Relaxed structures: Fm-3m PbS(110) on I-42d CuAlSe2(101)

4 cells of PbS(110) on 3 of CuAlSe2(101), with [1-11] along [1-3-1]; the film is strained by +3.8% and −0.5% in the plane and −0.4% along its normal. The learned potential PET-MAD placed the film on the substrate, for up to three pairs of terminations. DFT then relaxed up to 6 Å on each side of the interface, with the rest of the substrate held and the rest of the film rigid, and the same atoms of each slab alone.

The interface (30 Al, 30 Cu, 44 Pb, 44 S and 60 Se atoms), relaxed in r2SCAN+rVV10:
208
Lattice="8.3629 6.1718 0 -8.3629 6.1718 0 0 0 60.48" pbc="T T F"
Se -1.771 1.655 6.921
Se -4.559 7.827 6.921
Se 1.016 7.827 6.921
Cu -0.116 0.36 7.706
Cu -2.904 6.532 7.706
Cu 2.671 6.532 7.706
Cu -0.342 2.908 8.259
Cu -3.129 9.079 8.259
Cu 2.446 9.079 8.259
Se -6.841 5.214 8.547
Se -1.266 5.214 8.547
Se 4.31 5.214 8.547
Al -5.476 7.189 8.999
Al 0.099 7.189 8.999
Al 5.674 7.189 8.999
Se 1.459 2.843 9.761
Se -1.329 9.015 9.761
Se 4.247 9.015 9.761
Al -2.781 4.758 10.353
Al 2.794 4.758 10.353
Al 0.006 10.93 10.353
Se -4.184 6.59 10.971
Se 1.391 6.591 10.971
Se 6.966 6.59 10.971
Cu 0 2.277 11.588
Cu -2.788 8.448 11.588
Cu 2.787 8.448 11.588
Se -1.405 4.128 12.218
Se 4.17 4.128 12.218
Se 1.382 10.3 12.218
Cu -5.575 5.986 12.839
Cu 0 5.986 12.839
Cu 5.575 5.986 12.839
Se 1.394 1.677 13.471
Se -1.394 7.849 13.471
Se 4.181 7.849 13.471
Al -2.788 3.53 14.083
Al 2.788 3.53 14.083
Al 0 9.701 14.083
Se -4.17 5.387 14.705
Se 1.405 5.387 14.705
Se 6.98 5.387 14.705
Al 0 1.073 15.327
Al -2.788 7.245 15.327
Al 2.788 7.245 15.327
Se -1.394 2.926 15.938
Se -4.181 9.098 15.938
Se 1.394 9.098 15.938
Cu -5.575 4.789 16.57
Cu 0 4.789 16.57
Cu 5.575 4.789 16.57
Se -6.981 6.646 17.192
Se -1.405 6.646 17.192
Se 4.17 6.646 17.192
Cu -2.788 2.333 17.814
Cu 2.788 2.333 17.814
Cu 0 8.504 17.814
Se -4.181 4.195 18.446
Se 1.394 4.195 18.446
Se -1.394 10.367 18.446
Al -2.788 6.048 19.057
Al 2.788 6.048 19.057
Al 0 12.22 19.057
Se -1.382 1.734 19.679
Se -4.17 7.906 19.679
Se 1.405 7.906 19.679
Al 0 3.592 20.301
Al -2.788 9.763 20.301
Al 2.788 9.763 20.301
Se -6.969 5.444 20.912
Se -1.394 5.444 20.912
Se 4.181 5.444 20.912
Cu -5.575 7.307 21.544
Cu 0 7.307 21.544
Cu 5.575 7.307 21.544
Se 1.382 2.993 22.166
Se -1.405 9.165 22.166
Se 4.17 9.165 22.166
Cu -2.788 4.851 22.788
Cu 2.788 4.851 22.788
Cu 0 11.023 22.788
Se -4.181 6.714 23.42
Se 1.394 6.714 23.42
Se 6.969 6.714 23.42
Al 0 2.394 24.031
Al -2.788 8.566 24.031
Al 2.788 8.566 24.031
Se -1.382 4.252 24.653
Se 4.193 4.252 24.653
Se 1.405 10.424 24.653
Al -5.575 6.11 25.275
Al 0 6.11 25.275
Al 5.575 6.11 25.275
Se 1.386 1.764 25.904
Se -1.386 7.968 25.905
Se 4.175 7.968 25.909
Cu -2.756 3.634 26.533
Cu 2.793 3.614 26.515
Cu 0.073 9.786 26.586
Se -4.203 5.49 27.103
Se 6.973 5.492 27.127
Se 1.467 5.556 27.066
Cu -2.816 7.359 27.744
Cu 2.76 7.461 27.814
Cu 0.115 1.093 27.863
Se -1.257 3.015 28.307
Se -4.25 9.176 28.435
Se 1.328 9.244 28.606
Al 0.048 4.954 28.864
Al 5.434 4.981 28.87
Al -5.553 4.922 28.996
Se -1.382 6.725 29.6
Se 4.222 6.875 29.671
Se -6.934 6.71 29.832
Al -2.59 2.456 30.229
Al 2.785 2.468 30.415
Al -0.238 8.649 30.389
Se -3.761 4.507 30.476
Se 1.5 4.479 30.691
Se -1.837 10.392 30.82
S -1.302 2.226 32.063
Pb -0.649 5.47 32.533
S -4.714 8.342 32.477
Pb -0.325 12.071 32.529
Pb 3.683 5.74 32.581
S -0.019 8.184 32.587
Pb -4.909 5.446 32.903
S 3.522 8.454 33.023
Pb -2.504 8.727 34.532
Pb -2.693 2.411 34.605
S 1.512 5.25 34.575
S -2.747 5.407 34.639
S 5.848 5.424 34.554
Pb 1.598 2.509 34.673
Pb 1.603 8.461 34.892
S -6.873 5.14 34.985
S -4.745 8.671 36.544
Pb -4.762 5.393 36.84
Pb -0.579 5.366 36.846
Pb 3.665 5.438 36.826
Pb -0.568 11.592 36.822
S -0.457 2.555 36.901
S 3.696 8.603 36.933
S -0.75 8.703 36.893
Pb -2.656 2.385 38.92
Pb 1.526 2.385 38.92
S -6.837 5.471 38.92
S -2.656 5.471 38.92
S 1.526 5.471 38.92
S 5.707 5.471 38.92
Pb -2.656 8.557 38.92
Pb 1.526 8.557 38.92
S -0.565 2.385 41.014
Pb -4.747 5.471 41.014
Pb -0.565 5.471 41.014
Pb 3.616 5.471 41.014
S -4.747 8.557 41.014
S -0.565 8.557 41.014
S 3.616 8.557 41.014
Pb -0.565 11.643 41.014
Pb -2.656 2.385 43.108
Pb 1.526 2.385 43.108
S -6.837 5.471 43.108
S -2.656 5.471 43.108
S 1.526 5.471 43.108
S 5.707 5.471 43.108
Pb -2.656 8.557 43.108
Pb 1.526 8.557 43.108
S -0.565 2.385 45.202
Pb -4.747 5.471 45.202
Pb -0.565 5.471 45.202
Pb 3.616 5.471 45.202
S -4.747 8.557 45.202
S -0.565 8.557 45.202
S 3.616 8.557 45.202
Pb -0.565 11.643 45.202
Pb -2.656 2.385 47.296
Pb 1.526 2.385 47.296
S -6.837 5.471 47.296
S -2.656 5.471 47.296
S 1.526 5.471 47.296
S 5.707 5.471 47.296
Pb -2.656 8.557 47.296
Pb 1.526 8.557 47.296
S -0.565 2.17 49.294
Pb -4.745 5.626 49.319
Pb -0.564 5.626 49.319
Pb 3.618 5.626 49.319
S -4.746 8.342 49.294
S -0.565 8.342 49.294
S 3.617 8.342 49.294
Pb -0.564 11.798 49.319
Pb -2.66 2.508 51.629
Pb 1.522 2.508 51.629
Pb -2.66 8.68 51.629
Pb 1.522 8.68 51.629
S -6.831 5.628 51.701
S -2.65 5.628 51.701
S 1.532 5.628 51.701
S 5.713 5.628 51.701
S -0.567 2.332 53.46
Pb -4.744 5.847 53.527
Pb -0.563 5.847 53.527
Pb 3.619 5.847 53.527
Pb 7.8 5.847 53.527
S -4.749 8.504 53.46
S -0.567 8.504 53.46
S 3.614 8.504 53.46

The strained slab of Fm-3m PbS(110) alone (44 Pb and 44 S atoms), relaxed in r2SCAN+rVV10:
88
Lattice="8.3629 6.1718 0 -8.3629 6.1718 0 0 0 34.56" pbc="T T F"
Pb -4.744 5.012 6.876
Pb 3.62 5.012 6.875
Pb -0.561 5.553 6.883
S -4.744 8.542 6.942
S 3.619 8.542 6.944
Pb -0.562 11.725 6.882
S -0.563 2.062 6.963
S -0.562 8.234 6.964
S -6.842 5.25 8.699
S 1.522 5.25 8.699
S -2.645 5.252 8.699
S 5.718 5.252 8.698
Pb -2.653 2.223 8.786
Pb 1.528 2.221 8.785
Pb -2.653 8.395 8.785
Pb 1.528 8.393 8.786
S -0.562 2.598 11.099
Pb -4.744 5.316 11.087
Pb -0.562 5.289 11.063
Pb 3.619 5.316 11.087
S -4.743 8.77 11.122
S -0.562 8.77 11.098
S 3.62 8.77 11.122
Pb -0.563 11.461 11.062
Pb -2.653 2.382 13.096
Pb 1.528 2.382 13.096
S -6.835 5.468 13.096
S -2.653 5.468 13.096
S 1.528 5.468 13.096
S 5.71 5.468 13.096
Pb -2.653 8.554 13.096
Pb 1.528 8.554 13.096
S -0.562 2.382 15.19
Pb -4.744 5.468 15.19
Pb -0.563 5.468 15.19
Pb 3.619 5.468 15.19
S -4.744 8.554 15.19
S -0.562 8.554 15.19
S 3.619 8.554 15.19
Pb -0.562 11.64 15.19
Pb -2.653 2.382 17.285
Pb 1.528 2.382 17.285
S -6.835 5.468 17.285
S -2.653 5.468 17.285
S 1.528 5.468 17.285
S 5.71 5.468 17.285
Pb -2.653 8.554 17.285
Pb 1.528 8.554 17.285
S -0.562 2.382 19.379
Pb -4.744 5.468 19.379
Pb -0.563 5.468 19.379
Pb 3.619 5.468 19.379
S -4.744 8.554 19.379
S -0.562 8.554 19.379
S 3.619 8.554 19.379
Pb -0.562 11.64 19.379
Pb -2.653 2.382 21.473
Pb 1.528 2.382 21.473
S -6.835 5.468 21.473
S -2.653 5.468 21.473
S 1.528 5.468 21.473
S 5.71 5.468 21.473
Pb -2.653 8.554 21.473
Pb 1.528 8.554 21.473
S -0.562 2.167 23.471
Pb -4.743 5.623 23.495
Pb -0.561 5.623 23.495
Pb 3.62 5.623 23.495
S -4.744 8.339 23.471
S -0.562 8.339 23.471
S 3.619 8.339 23.471
Pb -0.561 11.795 23.495
Pb -2.657 2.505 25.805
Pb 1.524 2.505 25.805
Pb -2.657 8.677 25.805
Pb 1.524 8.677 25.805
S -6.829 5.625 25.877
S -2.647 5.625 25.877
S 1.534 5.625 25.877
S 5.716 5.625 25.877
S -0.565 2.329 27.637
S -4.746 8.501 27.637
S -0.565 8.501 27.637
S 3.617 8.501 27.637
Pb -4.742 5.844 27.704
Pb -0.56 5.844 27.704
Pb 3.621 5.844 27.704
Pb 7.803 5.844 27.704

The interface (30 Al, 30 Cu, 44 Pb, 44 S and 60 Se atoms), relaxed in r2SCAN+rVV10:
208
Lattice="8.3629 6.1718 0 -8.3629 6.1718 0 0 0 60.48" pbc="T T F"
Se -6.954 5.327 6.894
Se -1.379 5.327 6.894
Se 4.197 5.327 6.894
Se 1.351 2.928 7.854
Se -1.437 9.099 7.854
Se 4.138 9.099 7.854
Al -6.021 7.01 8.141
Al -0.446 7.01 8.141
Al 5.13 7.01 8.141
Al -2.78 4.652 8.641
Al 2.795 4.652 8.641
Al 0.007 10.823 8.641
Se -4.081 6.588 9.396
Se 1.495 6.588 9.396
Se 7.07 6.588 9.396
Cu 0.175 2.303 9.836
Cu -2.612 8.474 9.836
Cu 2.963 8.474 9.836
Se -1.405 4.068 10.55
Se 4.17 4.068 10.55
Se 1.383 10.24 10.55
Cu -5.617 5.962 11.125
Cu -0.042 5.962 11.125
Cu 5.533 5.962 11.125
Se 1.403 1.677 11.822
Se -1.385 7.849 11.822
Se 4.191 7.849 11.822
Al -2.788 3.53 12.418
Al 2.788 3.53 12.418
Al 0 9.701 12.418
Se -4.17 5.387 13.04
Se 1.405 5.387 13.04
Se 6.98 5.387 13.04
Al 0 1.073 13.661
Al -2.788 7.245 13.661
Al 2.788 7.245 13.661
Se -1.394 2.926 14.273
Se -4.181 9.098 14.273
Se 1.394 9.098 14.273
Cu -5.575 4.789 14.905
Cu 0 4.789 14.905
Cu 5.575 4.789 14.905
Se -6.981 6.646 15.527
Se -1.405 6.646 15.527
Se 4.17 6.646 15.527
Cu -2.788 2.333 16.148
Cu 2.788 2.333 16.148
Cu 0 8.504 16.148
Se -4.181 4.195 16.78
Se 1.394 4.195 16.78
Se -1.394 10.367 16.78
Al -2.788 6.048 17.392
Al 2.788 6.048 17.392
Al 0 12.22 17.392
Se -1.382 1.734 18.014
Se -4.17 7.906 18.014
Se 1.405 7.906 18.014
Al 0 3.592 18.636
Al -2.788 9.763 18.636
Al 2.788 9.763 18.636
Se -6.969 5.444 19.247
Se -1.394 5.444 19.247
Se 4.181 5.444 19.247
Cu -5.575 7.307 19.879
Cu 0 7.307 19.879
Cu 5.575 7.307 19.879
Se 1.382 2.993 20.501
Se -1.405 9.165 20.501
Se 4.17 9.165 20.501
Cu -2.788 4.851 21.123
Cu 2.788 4.851 21.123
Cu 0 11.023 21.123
Se -4.181 6.714 21.755
Se 1.394 6.714 21.755
Se 6.969 6.714 21.755
Al 0 2.394 22.366
Al -2.788 8.566 22.366
Al 2.788 8.566 22.366
Se -1.382 4.252 22.988
Se 4.193 4.252 22.988
Se 1.405 10.424 22.988
Al -5.575 6.11 23.61
Al 0 6.11 23.61
Al 5.575 6.11 23.61
Se 1.394 1.791 24.221
Se -1.394 7.962 24.221
Se 4.181 7.962 24.221
Cu -2.788 3.654 24.853
Cu 2.788 3.654 24.853
Cu 0 9.825 24.853
Se -4.193 5.511 25.475
Se 1.382 5.511 25.475
Se 6.958 5.511 25.475
Cu 0.014 1.182 26.11
Cu 2.807 7.358 26.133
Cu -2.752 7.341 26.157
Se -1.378 3.077 26.686
Se -4.185 9.214 26.688
Se 1.397 9.232 26.707
Al 5.628 4.84 27.347
Al -5.591 4.916 27.337
Al -0.018 4.929 27.319
Se 4.336 6.771 27.912
Se -7.064 6.692 28.029
Se -1.277 6.84 28.016
Al 2.687 2.43 28.46
Al -2.722 2.52 28.58
Al 0.159 8.669 28.69
Se -4.193 4.337 29.197
Se 1.347 4.303 29.17
Cu 2.548 6.293 29.311
Cu -3.202 6.468 29.262
Se -1.401 10.436 29.265
Cu 0.047 12.229 30.122
Se -4.516 8.038 30.409
Se 1.734 8.176 30.397
Se -1.417 1.877 30.453
Cu -3.121 9.904 30.822
Cu -0.148 3.773 31.046
Cu -5.541 4.168 31.362
S 0.858 11.278 32.043
Pb 1.026 1.508 32.566
Pb 4.894 7.606 32.554
S 4.85 4.745 32.724
S -3.712 4.431 32.787
S 0.428 5.033 32.751
Pb 0.473 7.728 32.923
Pb -3.366 7.165 32.984
S -1.372 1.314 34.491
Pb -1.438 10.845 34.521
Pb 2.752 4.604 34.579
Pb -5.656 4.503 34.732
S -5.498 7.524 34.716
S 2.656 7.568 34.697
Pb -1.411 4.417 34.77
S -1.518 7.309 35.083
S 4.886 4.692 36.679
S -3.703 4.609 36.847
Pb 4.785 7.498 36.837
Pb 0.626 1.444 36.921
S 0.613 4.303 36.912
Pb -3.562 7.5 36.93
Pb 0.619 7.7 36.922
S 0.561 10.569 36.979
S -1.494 1.393 38.956
Pb -5.675 4.479 38.956
Pb -1.494 4.479 38.956
Pb 2.688 4.479 38.956
S -5.675 7.564 38.956
S -1.494 7.564 38.956
S 2.688 7.565 38.956
Pb -1.494 10.65 38.956
Pb 0.597 1.393 41.05
S -3.584 4.479 41.05
S 0.597 4.479 41.05
S 4.779 4.479 41.05
Pb -3.584 7.564 41.05
Pb 0.597 7.564 41.05
Pb 4.779 7.564 41.05
S 0.597 10.65 41.05
S -1.494 1.393 43.144
Pb -5.675 4.479 43.144
Pb -1.494 4.479 43.144
Pb 2.688 4.479 43.144
S -5.675 7.564 43.144
S -1.494 7.564 43.144
S 2.688 7.565 43.144
Pb -1.494 10.65 43.144
Pb 0.597 1.393 45.238
S -3.584 4.479 45.238
S 0.597 4.479 45.238
S 4.779 4.479 45.238
Pb -3.584 7.564 45.238
Pb 0.597 7.564 45.238
Pb 4.779 7.564 45.238
S 0.597 10.65 45.238
S -1.494 1.393 47.332
Pb -5.675 4.479 47.332
Pb -1.494 4.479 47.332
Pb 2.688 4.479 47.332
S -5.675 7.564 47.332
S -1.494 7.564 47.332
S 2.688 7.565 47.332
Pb -1.494 10.65 47.332
S -3.584 4.263 49.33
S 0.597 4.263 49.33
S 4.779 4.263 49.33
S 0.597 10.435 49.33
Pb 0.599 1.548 49.355
Pb -3.583 7.72 49.355
Pb 0.599 7.72 49.355
Pb 4.78 7.72 49.355
S -1.488 1.55 51.737
Pb -5.679 4.601 51.664
Pb -1.498 4.601 51.664
Pb 2.684 4.602 51.664
S -5.669 7.721 51.737
S -1.487 7.721 51.737
S 2.694 7.721 51.737
Pb -1.498 10.773 51.664
S -3.586 4.426 53.496
S 0.595 4.426 53.496
S 4.777 4.426 53.496
S 0.595 10.597 53.496
Pb 0.6 1.769 53.563
Pb -3.582 7.941 53.563
Pb 0.6 7.941 53.563
Pb 4.781 7.941 53.563
